Relaxed surfaces of AcNb4C4 (I4/m)

Miller indices refer to the conventional cell with roughly a = 8.7 Å, c = 3.5 Å. A slab's termination, or an adsorbate's site, needn't be the most stable one. Unless it was free, the lattice is the bulk crystal's, which may come from another functional.

A (110) slab with Ac beyond the crystal's formula (Ac3C8Nb8), relaxed in r2SCAN:
19
Lattice="3.4753 0 0 1.7377 6.1762 0 0 0 28.1523" pbc="T T F"
Ac 1.738 6.017 8.018
C 3.475 3.965 8.751
Nb 1.738 2.886 9.317
C 1.738 0.79 9.91
Nb 3.476 4.981 10.752
Nb 3.475 1.221 11.268
C 1.738 5.363 12.003
Nb 1.737 3.36 12.83
C 3.475 2.129 13.237
Ac 1.738 0 14.076
C 1.738 4.047 14.916
Nb 3.475 2.816 15.322
C 3.475 0.813 16.149
Nb 1.738 4.955 16.884
Nb 1.737 1.195 17.4
C 3.475 5.386 18.242
Nb 3.475 3.29 18.835
C 1.738 2.211 19.401
Ac 3.475 0.159 20.134

A (110) slab with Ac2C2Nb2 beyond the crystal's formula (Ac6C18Nb18), relaxed in r2SCAN:
42
Lattice="3.4753 0 0 0 12.3523 0 0 0 30.6015" pbc="T T F"
Nb 0 9.337 8.097
C 1.738 8.223 8.27
Ac 0 6.135 9.187
Ac 1.738 12.327 9.184
C 0 10.327 9.897
C 1.738 3.917 10.029
Nb 1.738 8.997 10.436
Nb 0 2.889 10.578
C 0 0.828 11.195
C 1.738 6.966 11.184
Nb 0 11.121 11.91
Nb 1.738 4.994 11.975
Nb 1.738 1.187 12.505
Nb 0 7.437 12.49
C 0 5.366 13.215
C 1.738 11.501 13.202
Nb 0 3.367 14.059
Nb 1.738 9.542 14.065
C 1.738 2.124 14.455
C 0 8.316 14.467
Ac 0 0 15.301
Ac 1.738 6.176 15.301
C 0 4.037 16.135
C 1.738 10.229 16.146
Nb 1.738 2.811 16.536
Nb 0 8.985 16.542
C 1.738 0.851 17.4
C 0 6.986 17.386
Nb 0 4.915 18.111
Nb 1.738 11.166 18.096
Nb 1.738 7.359 18.627
Nb 0 1.231 18.691
C 1.738 5.386 19.418
C 0 11.524 19.407
Nb 0 9.463 20.024
Nb 1.738 3.356 20.165
C 1.738 8.435 20.573
C 0 2.026 20.705
Ac 1.738 0.026 21.417
Ac 0 6.217 21.414
C 1.738 4.129 22.332
Nb 0 3.015 22.505

A (110) slab with Ac3C2Nb4 beyond the crystal's formula (Ac6C14Nb16), relaxed in r2SCAN:
36
Lattice="6.4159 0 0 -1.8825 6.6908 0 0 0 28.1523" pbc="T T F"
Ac 6.363 0.035 8.013
Ac -0.93 3.317 8.022
C 3.894 1.079 8.685
Nb 2.312 2.334 9.323
Nb 1.303 5.92 9.37
C 0.315 1.886 9.938
C -0.698 5.223 9.884
Nb 4.82 1.361 10.749
Nb 3.815 4.683 10.713
Nb 0.269 3.706 11.239
Nb 1.201 0.314 11.251
C 4.683 3.14 11.987
C 3.733 6.45 11.987
Nb 2.776 2.576 12.847
Nb 1.824 5.937 12.832
C 2.058 0.58 13.238
C 1.122 3.923 13.237
Ac -0.466 1.678 14.085
Ac 5 5.012 14.068
C 3.411 2.767 14.916
C 2.475 6.11 14.915
Nb 2.709 0.754 15.32
Nb 1.758 4.115 15.305
C 0.801 0.24 16.165
C -0.15 3.551 16.165
Nb 4.264 2.985 16.913
Nb 3.332 6.377 16.902
Nb 0.719 2.007 17.439
Nb -0.287 5.33 17.403
C 4.218 4.805 18.214
C 5.231 1.468 18.269
Nb 3.23 0.77 18.783
Nb 2.222 4.357 18.829
C 0.639 5.612 19.467
Ac 5.464 3.373 20.13
Ac -1.83 6.656 20.139
